Relaxed structures from a DFT study of Hf on Cu's site at the 1/2⟨110⟩ 60° dislocation in Cu (Fm-3m)

They can include metastable forms and reference structures, such as a clean host or a free molecule. Learned potentials proposed many of the starting structures, and made any amorphous part.

The defect in the dipole's cell (Cu629Hf), relaxed in PBEsol with the first 426 atoms held:
630
Lattice="38.3183 0 -0.6299 1.134 24.7042 0.6525 0 0 7.559" pbc="T T T"
Cu 37.302 9.267 -0.253
Cu 19.851 2.97 -0.183
Cu 34.447 11.239 -0.177
Cu 31.819 0.883 -0.057
Cu 24.316 2.868 -0.147
Cu 28.772 2.868 -0.083
Cu 25.798 4.902 -0.086
Cu 21.376 4.965 -0.121
Cu 16.905 5.121 -0.135
Cu 22.924 6.986 -0.073
Cu 27.272 6.958 -0.053
Cu 31.613 7.018 -0.056
Cu 18.603 7.118 -0.092
Cu 35.933 7.139 -0.117
Cu 33.022 9.123 -0.106
Cu 36.321 1.027 0.007
Cu 33.232 2.956 -0.027
Cu 37.722 3.107 0.033
Cu 30.205 4.933 -0.049
Cu 34.618 5.036 -0.019
Cu 1.882 7.311 0.271
Cu 34.638 21.572 0.59
Cu 36.044 23.65 0.636
Cu 2.519 1.179 0.718
Cu 0.779 5.183 0.729
Cu 37.773 19.651 0.664
Cu 39.147 21.733 0.676
Cu 3.948 3.23 0.837
Cu 36.519 17.538 0.844
Cu 7.054 1.239 0.867
Cu 38.01 13.446 0.908
Cu 16.083 1.089 0.986
Cu 11.574 1.232 0.953
Cu 8.514 3.272 1.002
Cu 5.376 5.264 1.049
Cu 36.582 11.314 0.997
Cu 35.155 15.408 1.004
Cu 22.087 2.905 1.091
Cu 26.544 2.857 1.143
Cu 17.604 3.058 1.067
Cu 13.071 3.241 1.051
Cu 19.151 5.034 1.129
Cu 14.624 5.216 1.125
Cu 9.965 5.306 1.124
Cu 38.073 7.225 1.056
Cu 35.164 9.186 1.094
Cu 33.741 13.292 1.095
Cu 29.57 0.842 1.157
Cu 34.068 0.947 1.237
Cu 31.001 2.902 1.207
Cu 23.59 4.921 1.154
Cu 28.002 4.907 1.194
Cu 32.408 4.977 1.225
Cu 20.756 7.04 1.176
Cu 25.098 6.959 1.198
Cu 29.444 6.98 1.209
Cu 33.777 7.071 1.185
Cu 16.478 7.215 1.163
Cu 8.213 7.37 1.197
Cu 12.332 7.409 1.169
Cu 30.876 9.075 1.191
Cu 18.027 9.23 1.212
Cu 13.807 9.441 1.219
Cu 9.595 9.493 1.25
Cu 32.311 11.181 1.15
Cu 35.471 3.026 1.258
Cu 36.843 5.107 1.274
Cu 5.38 9.435 1.33
Cu 6.79 11.538 1.327
Cu 15.279 11.455 1.26
Cu 11.032 11.574 1.276
Cu 8.23 13.638 1.325
Cu 12.496 13.624 1.302
Cu 9.696 15.72 1.333
Cu 13.987 15.659 1.337
Cu 6.839 17.767 1.347
Cu 3.883 19.775 1.335
Cu 2.234 23.81 1.326
Cu 4.005 7.338 1.35
Cu 2.533 11.462 1.442
Cu 3.964 13.57 1.393
Cu 1.111 15.571 1.445
Cu 5.401 15.675 1.358
Cu 2.503 17.683 1.365
Cu 11.186 17.778 1.36
Cu 8.288 19.837 1.367
Cu 12.703 19.811 1.406
Cu 5.296 21.849 1.355
Cu 9.753 21.882 1.421
Cu 6.732 23.905 1.412
Cu 1.119 9.351 1.524
Cu 14.21 21.822 1.469
Cu 15.713 23.815 1.548
Cu 11.227 23.913 1.505
Cu 0.26 1.11 1.93
Cu 35.528 19.575 1.856
Cu 36.899 21.653 1.904
Cu 33.785 23.576 1.852
Cu 38.3 23.733 1.927
Cu 1.669 3.186 1.986
Cu 38.663 17.619 2.031
Cu 4.785 1.219 2.052
Cu 9.318 1.248 2.18
Cu 13.827 1.177 2.232
Cu 6.231 3.251 2.2
Cu 3.078 5.236 2.17
Cu 38.716 11.397 2.162
Cu 37.29 15.494 2.156
Cu 34.39 17.446 2.242
Cu 19.851 2.97 2.336
Cu 15.343 3.156 2.32
Cu 10.794 3.279 2.294
Cu 37.302 9.267 2.267
Cu 34.447 11.239 2.343
Cu 35.876 13.363 2.262
Cu 24.316 2.868 2.373
Cu 28.772 2.868 2.437
Cu 25.798 4.902 2.434
Cu 21.376 4.965 2.399
Cu 16.905 5.121 2.384
Cu 7.662 5.286 2.365
Cu 12.299 5.29 2.387
Cu 22.924 6.986 2.447
Cu 18.603 7.118 2.427
Cu 35.933 7.139 2.403
Cu 14.389 7.326 2.424
Cu 10.282 7.41 2.438
Cu 33.022 9.123 2.414
Cu 31.819 0.883 2.463
Cu 36.321 1.027 2.526
Cu 33.232 2.956 2.492
Cu 30.205 4.933 2.47
Cu 34.618 5.036 2.501
Cu 27.272 6.958 2.466
Cu 31.613 7.018 2.463
Cu 6.117 7.343 2.503
Cu 15.915 9.339 2.473
Cu 7.49 9.461 2.54
Cu 11.7 9.499 2.49
Cu 13.156 11.537 2.525
Cu 37.722 3.107 2.552
Cu 4.665 11.505 2.634
Cu 8.911 11.566 2.556
Cu 6.098 13.609 2.611
Cu 10.362 13.648 2.569
Cu 7.548 15.706 2.6
Cu 11.843 15.705 2.593
Cu 4.669 17.732 2.61
Cu 13.359 17.744 2.632
Cu 9.011 17.784 2.611
Cu 1.675 19.72 2.579
Cu 6.086 19.815 2.609
Cu 10.493 19.836 2.647
Cu 3.066 21.799 2.589
Cu 7.524 21.876 2.647
Cu 4.482 23.87 2.623
Cu 3.256 9.406 2.669
Cu 1.828 13.517 2.715
Cu 3.254 15.63 2.651
Cu 11.98 21.866 2.709
Cu 8.982 23.918 2.724
Cu 1.882 7.311 2.79
Cu 13.468 23.881 2.791
Cu 34.638 21.572 3.11
Cu 2.519 1.179 3.238
Cu 0.779 5.183 3.249
Cu 37.773 19.651 3.183
Cu 39.147 21.733 3.195
Cu 36.044 23.65 3.156
Cu 7.054 1.239 3.387
Cu 3.948 3.23 3.357
Cu 38.01 13.446 3.427
Cu 36.519 17.538 3.364
Cu 16.083 1.089 3.505
Cu 11.574 1.232 3.472
Cu 8.514 3.272 3.521
Cu 36.582 11.314 3.517
Cu 35.155 15.408 3.524
Cu 22.087 2.905 3.61
Cu 17.604 3.058 3.587
Cu 13.071 3.241 3.571
Cu 19.151 5.034 3.649
Cu 14.624 5.216 3.644
Cu 5.376 5.264 3.569
Cu 9.965 5.306 3.644
Cu 38.073 7.225 3.576
Cu 35.164 9.186 3.614
Cu 33.741 13.292 3.615
Cu 29.57 0.842 3.676
Cu 26.544 2.857 3.662
Cu 31.001 2.902 3.727
Cu 23.59 4.921 3.674
Cu 28.002 4.907 3.713
Cu 32.408 4.977 3.744
Cu 20.756 7.04 3.696
Cu 25.098 6.959 3.718
Cu 29.444 6.98 3.729
Cu 33.777 7.071 3.705
Cu 16.478 7.215 3.683
Cu 8.213 7.37 3.717
Cu 12.332 7.409 3.689
Cu 30.876 9.075 3.711
Cu 18.027 9.23 3.732
Cu 13.807 9.441 3.739
Cu 32.311 11.181 3.669
Cu 34.068 0.947 3.757
Cu 35.471 3.026 3.777
Cu 36.843 5.107 3.793
Cu 5.38 9.435 3.849
Cu 9.595 9.493 3.769
Cu 6.79 11.538 3.847
Cu 15.279 11.455 3.779
Cu 11.032 11.574 3.796
Cu 8.23 13.638 3.844
Cu 12.496 13.624 3.822
Cu 2.234 23.81 3.846
Cu 4.005 7.338 3.87
Cu 3.964 13.57 3.913
Cu 5.401 15.675 3.878
Cu 9.696 15.72 3.853
Cu 13.987 15.659 3.857
Cu 2.503 17.683 3.885
Cu 6.839 17.767 3.866
Cu 11.186 17.778 3.88
Cu 3.883 19.775 3.854
Cu 8.288 19.837 3.887
Cu 12.703 19.811 3.925
Cu 5.296 21.849 3.875
Cu 9.753 21.882 3.941
Cu 6.732 23.905 3.932
Cu 1.119 9.351 4.043
Cu 2.533 11.462 3.961
Cu 1.111 15.571 3.965
Cu 14.21 21.822 3.989
Cu 11.227 23.913 4.024
Cu 15.713 23.815 4.068
Cu 0.26 1.11 4.449
Cu 35.528 19.575 4.376
Cu 36.899 21.653 4.424
Cu 33.785 23.576 4.372
Cu 38.3 23.733 4.447
Cu 1.669 3.186 4.505
Cu 38.663 17.619 4.55
Cu 4.785 1.219 4.571
Cu 9.318 1.248 4.7
Cu 6.231 3.251 4.719
Cu 3.078 5.236 4.69
Cu 38.716 11.397 4.681
Cu 37.29 15.494 4.676
Cu 13.827 1.177 4.751
Cu 15.343 3.156 4.84
Cu 10.794 3.279 4.814
Cu 37.302 9.267 4.786
Cu 35.876 13.363 4.781
Cu 34.39 17.446 4.762
Cu 24.316 2.868 4.892
Cu 19.851 2.97 4.856
Cu 21.376 4.965 4.919
Cu 16.905 5.121 4.904
Cu 7.662 5.286 4.885
Cu 12.299 5.29 4.907
Cu 18.603 7.118 4.947
Cu 35.933 7.139 4.922
Cu 14.389 7.326 4.943
Cu 33.022 9.123 4.934
Cu 34.447 11.239 4.862
Cu 31.819 0.883 4.982
Cu 36.321 1.027 5.046
Cu 28.772 2.868 4.956
Cu 33.232 2.956 5.012
Cu 25.798 4.902 4.953
Cu 30.205 4.933 4.99
Cu 34.618 5.036 5.02
Cu 22.924 6.986 4.966
Cu 27.272 6.958 4.986
Cu 31.613 7.018 4.983
Cu 6.117 7.343 5.022
Cu 10.282 7.41 4.958
Cu 15.915 9.339 4.992
Cu 11.7 9.499 5.01
Cu 13.156 11.537 5.045
Cu 37.722 3.107 5.072
Cu 7.49 9.461 5.06
Cu 8.911 11.566 5.076
Cu 6.098 13.609 5.131
Cu 10.362 13.648 5.089
Cu 7.548 15.706 5.12
Cu 11.843 15.705 5.113
Cu 4.669 17.732 5.129
Cu 9.011 17.784 5.13
Cu 1.675 19.72 5.099
Cu 6.086 19.815 5.129
Cu 3.066 21.799 5.109
Cu 4.482 23.87 5.142
Cu 3.256 9.406 5.188
Cu 4.665 11.505 5.153
Cu 1.828 13.517 5.234
Cu 3.254 15.63 5.17
Cu 13.359 17.744 5.151
Cu 10.493 19.836 5.167
Cu 7.524 21.876 5.167
Cu 11.98 21.866 5.229
Cu 8.982 23.918 5.244
Cu 1.882 7.311 5.31
Cu 13.468 23.881 5.311
Cu 34.638 21.571 5.63
Cu 37.773 19.651 5.703
Cu 39.147 21.733 5.715
Cu 36.044 23.65 5.675
Cu 2.519 1.179 5.758
Cu 0.779 5.183 5.768
Cu 7.054 1.239 5.907
Cu 3.948 3.23 5.877
Cu 38.01 13.446 5.947
Cu 36.519 17.538 5.883
Cu 16.083 1.089 6.025
Cu 11.574 1.232 5.992
Cu 8.514 3.272 6.041
Cu 36.582 11.314 6.036
Cu 35.155 15.408 6.043
Cu 22.087 2.905 6.13
Cu 17.604 3.058 6.107
Cu 13.071 3.241 6.09
Cu 5.376 5.264 6.088
Cu 38.073 7.225 6.096
Cu 35.164 9.186 6.133
Cu 33.741 13.292 6.134
Cu 29.57 0.842 6.196
Cu 26.544 2.857 6.182
Cu 31.001 2.902 6.247
Cu 23.59 4.921 6.194
Cu 28.002 4.907 6.233
Cu 19.151 5.034 6.168
Cu 14.624 5.216 6.164
Cu 9.965 5.306 6.164
Cu 20.756 7.04 6.215
Cu 25.098 6.959 6.237
Cu 29.444 6.98 6.249
Cu 33.777 7.071 6.224
Cu 16.478 7.215 6.202
Cu 8.213 7.37 6.236
Cu 12.332 7.409 6.209
Cu 30.876 9.075 6.231
Cu 32.311 11.181 6.189
Cu 34.068 0.947 6.277
Cu 35.471 3.026 6.297
Cu 32.408 4.977 6.264
Cu 36.843 5.107 6.313
Cu 18.027 9.23 6.251
Cu 13.807 9.441 6.258
Cu 9.595 9.493 6.289
Cu 15.279 11.455 6.299
Cu 11.032 11.574 6.316
Cu 12.496 13.624 6.342
Cu 4.005 7.338 6.389
Cu 5.38 9.435 6.369
Cu 6.79 11.538 6.367
Cu 3.964 13.57 6.433
Cu 8.23 13.638 6.364
Cu 5.401 15.675 6.397
Cu 9.696 15.72 6.373
Cu 13.987 15.659 6.377
Cu 2.503 17.683 6.404
Cu 6.839 17.767 6.386
Cu 11.186 17.778 6.4
Cu 3.883 19.775 6.374
Cu 8.288 19.837 6.406
Cu 12.703 19.811 6.445
Cu 5.296 21.849 6.395
Cu 2.234 23.81 6.365
Cu 2.533 11.462 6.481
Cu 1.111 15.571 6.484
Cu 14.21 21.822 6.509
Cu 9.753 21.882 6.461
Cu 6.732 23.905 6.452
Cu 11.227 23.913 6.544
Cu 1.119 9.351 6.563
Cu 15.713 23.815 6.588
Cu 35.528 19.575 6.895
Cu 36.899 21.653 6.944
Cu 33.785 23.576 6.892
Cu 0.26 1.11 6.969
Cu 1.669 3.186 7.025
Cu 38.3 23.733 6.966
Cu 4.785 1.219 7.091
Cu 38.663 17.619 7.07
Cu 9.318 1.248 7.22
Cu 6.231 3.251 7.239
Cu 3.078 5.236 7.209
Cu 38.716 11.397 7.201
Cu 37.29 15.494 7.196
Cu 13.827 1.177 7.271
Cu 10.794 3.279 7.334
Cu 35.876 13.363 7.301
Cu 34.39 17.446 7.281
Cu 15.343 3.156 7.359
Cu 7.662 5.286 7.405
Cu 12.299 5.29 7.426
Cu 6.117 7.343 7.542
Cu 14.389 7.326 7.463
Cu 10.282 7.41 7.478
Cu 15.915 9.339 7.512
Cu 11.7 9.499 7.53
Cu 7.49 9.461 7.58
Cu 13.156 11.537 7.565
Cu 8.911 11.566 7.595
Cu 10.362 13.648 7.61
Cu 7.548 15.706 7.64
Cu 11.843 15.705 7.633
Cu 4.669 17.732 7.649
Cu 1.675 19.72 7.619
Cu 6.086 19.815 7.648
Cu 3.066 21.799 7.628
Cu 3.256 9.406 7.708
Cu 4.665 11.505 7.673
Cu 6.098 13.609 7.651
Cu 3.254 15.63 7.69
Cu 13.359 17.744 7.671
Cu 9.011 17.784 7.651
Cu 10.493 19.836 7.686
Cu 7.524 21.876 7.688
Cu 11.98 21.866 7.75
Cu 4.482 23.87 7.662
Cu 1.828 13.517 7.754
Cu 8.982 23.918 7.763
Cu 13.468 23.881 7.83
Cu 18.334 0.994 -0.263
Cu 27.326 0.827 -0.156
Cu 22.831 0.862 -0.229
Cu 30.178 11.136 -0.064
Cu 31.61 13.241 -0.093
Cu 24.433 9.023 -0.037
Cu 28.731 9.036 -0.048
Cu 20.152 9.133 -0.044
Cu 25.913 11.081 -0.017
Cu 21.646 11.152 -0.003
Cu 23.115 13.17 0.029
Cu 27.364 13.168 -0.011
Cu 28.787 15.278 0.002
Cu 30.176 17.397 0.028
Cu 24.582 15.182 0.086
Cu 26.08 17.294 0.178
Cu 21.751 17.376 0.18
Cu 28.649 19.454 0.191
Cu 24.036 19.595 0.247
Cu 25.552 21.506 0.275
Cu 22.468 23.572 0.325
Cu 33.239 19.517 0.428
Cu 30.08 21.492 0.372
Cu 27.005 23.507 0.388
Cu 31.524 23.529 0.523
Cu 20.579 0.923 1.005
Cu 25.079 0.83 1.06
Cu 26.583 9.013 1.219
Cu 22.288 9.064 1.22
Cu 28.047 11.098 1.224
Cu 29.486 13.202 1.217
Cu 30.901 15.306 1.207
Cu 32.283 17.403 1.161
Cu 23.778 11.099 1.253
Cu 19.52 11.243 1.256
Cu 25.251 13.127 1.287
Cu 20.996 13.263 1.295
Cu 16.748 13.464 1.299
Cu 26.696 15.216 1.31
Cu 22.467 15.295 1.327
Cu 18.227 15.473 1.342
Cu 23.916 17.377 1.423
Cu 28.126 17.367 1.369
Cu 19.709 17.49 1.419
Cu 15.504 17.684 1.379
Cu 26.363 19.446 1.434
Cu 21.712 19.521 1.433
Cu 17.154 19.687 1.429
Cu 30.941 19.484 1.52
Cu 23.218 21.558 1.529
Cu 18.7 21.658 1.49
Cu 27.805 21.477 1.565
Cu 24.736 23.525 1.611
Cu 20.213 23.636 1.574
Cu 32.365 21.518 1.745
Cu 29.258 23.507 1.704
Cu 22.833 0.858 2.291
Cu 18.333 0.996 2.257
Cu 27.325 0.827 2.364
Cu 31.61 13.241 2.427
Cu 33.025 15.342 2.381
Cu 24.434 9.024 2.483
Cu 28.731 9.035 2.472
Cu 20.152 9.135 2.474
Cu 25.919 11.063 2.504
Cu 30.178 11.135 2.455
Cu 21.647 11.161 2.515
Cu 17.398 11.347 2.516
Cu 23.12 13.198 2.546
Cu 27.372 13.156 2.514
Cu 28.799 15.271 2.523
Cu 30.208 17.397 2.549
Cu 18.871 13.356 2.556
Cu 14.624 13.559 2.56
Cu 24.58 15.242 2.575
Cu 20.346 15.367 2.597
Cu 16.111 15.578 2.6
Cu 26.012 17.329 2.628
Cu 21.821 17.397 2.653
Cu 17.612 17.597 2.652
Cu 24.032 19.502 2.694
Cu 28.658 19.463 2.711
Cu 19.416 19.6 2.693
Cu 14.919 19.763 2.68
Cu 16.45 21.75 2.743
Cu 25.522 21.486 2.795
Cu 20.958 21.572 2.76
Cu 22.455 23.596 2.842
Cu 17.963 23.724 2.823
Cu 33.242 19.517 2.948
Cu 30.087 21.496 2.891
Cu 26.997 23.503 2.908
Cu 31.527 23.53 3.042
Cu 20.58 0.921 3.531
Cu 25.079 0.83 3.581
Cu 26.584 9.011 3.744
Cu 22.288 9.065 3.739
Cu 28.048 11.097 3.747
Cu 29.487 13.202 3.741
Cu 30.902 15.307 3.73
Cu 32.286 17.404 3.693
Cu 23.778 11.102 3.77
Cu 19.52 11.243 3.774
Cu 25.249 13.139 3.781
Cu 20.995 13.262 3.811
Cu 16.748 13.464 3.818
Cu 26.696 15.226 3.806
Cu 28.123 17.365 3.837
Cu 22.463 15.291 3.853
Cu 18.226 15.472 3.861
Cu 23.917 17.362 3.865
Cu 19.709 17.486 3.892
Cu 15.504 17.685 3.908
Cu 26.368 19.447 3.949
Cu 17.153 19.687 3.948
Cu 21.717 19.52 3.954
Cu 30.938 19.482 4.04
Cu 23.211 21.573 4.006
Cu 18.701 21.656 4.013
Cu 27.811 21.478 4.081
Cu 24.735 23.525 4.136
Cu 20.213 23.634 4.095
Cu 29.261 23.508 4.223
Cu 32.363 21.517 4.265
Cu 22.831 0.861 4.811
Cu 18.334 0.993 4.777
Cu 27.327 0.827 4.884
Cu 31.61 13.241 4.948
Cu 33.022 15.342 4.902
Cu 24.434 9.024 5.002
Cu 28.731 9.036 4.992
Cu 20.152 9.133 4.993
Cu 25.913 11.083 5.021
Cu 30.178 11.136 4.976
Cu 21.645 11.154 5.033
Cu 17.396 11.346 5.035
Cu 27.364 13.169 5.034
Cu 28.787 15.279 5.046
Cu 23.116 13.175 5.063
Cu 18.866 13.349 5.075
Cu 14.624 13.559 5.08
Cu 24.581 15.2 5.069
Cu 20.328 15.347 5.116
Cu 16.11 15.578 5.121
Cu 26.079 17.301 5.078
Cu 21.751 17.365 5.124
Cu 30.175 17.398 5.073
Cu 24.05 19.612 5.136
Cu 17.64 17.596 5.171
Cu 28.646 19.456 5.232
Cu 19.417 19.59 5.212
Cu 14.922 19.764 5.2
Cu 25.558 21.508 5.317
Cu 20.961 21.566 5.285
Cu 16.45 21.75 5.263
Cu 17.962 23.723 5.342
Cu 30.081 21.492 5.411
Cu 27.007 23.507 5.429
Cu 22.466 23.574 5.366
Cu 33.238 19.515 5.467
Cu 31.525 23.529 5.562
Cu 20.582 0.916 6.049
Cu 25.078 0.831 6.101
Cu 30.898 15.306 6.248
Cu 32.276 17.402 6.207
Cu 26.582 9.018 6.26
Cu 22.288 9.064 6.258
Cu 23.778 11.096 6.29
Cu 28.047 11.099 6.264
Cu 19.513 11.23 6.295
Cu 25.242 13.145 6.312
Cu 20.979 13.229 6.332
Cu 29.484 13.205 6.258
Cu 16.747 13.464 6.338
Cu 26.671 15.248 6.338
Cu 22.434 15.234 6.37
Cu 18.224 15.473 6.381
Hf 23.93 17.425 6.422
Cu 28.087 17.374 6.385
Cu 19.733 17.484 6.434
Cu 15.512 17.685 6.423
Cu 26.298 19.407 6.474
Cu 21.744 19.494 6.47
Cu 17.155 19.687 6.468
Cu 23.234 21.54 6.544
Cu 18.704 21.654 6.531
Cu 30.936 19.481 6.56
Cu 27.802 21.463 6.602
Cu 20.215 23.633 6.614
Cu 24.735 23.527 6.653
Cu 29.26 23.505 6.743
Cu 32.361 21.517 6.785
Cu 33.022 15.342 7.42
Cu 17.397 11.347 7.556
Cu 18.867 13.353 7.597
Cu 14.624 13.559 7.599
Cu 20.331 15.352 7.639
Cu 16.11 15.578 7.64
Cu 17.641 17.596 7.691
Cu 19.418 19.591 7.731
Cu 14.922 19.764 7.72
Cu 20.963 21.569 7.797
Cu 16.45 21.75 7.781
Cu 17.962 23.724 7.861
